Relaxed crystal structures

HfTiZnN (Cmcm), relaxed in r2SCAN:
{"group": "Cmcm", "cell": {"a": 3.1, "b": 16.567, "c": 4.37}, "sites": [["Ti", "4c", 0, 0.1108, 0.25], ["Hf", "4c", 0, 0.2939, 0.25], ["Zn", "4c", 0, 0.4633, 0.25], ["N", "4c", 0, 0.6969, 0.25]]}
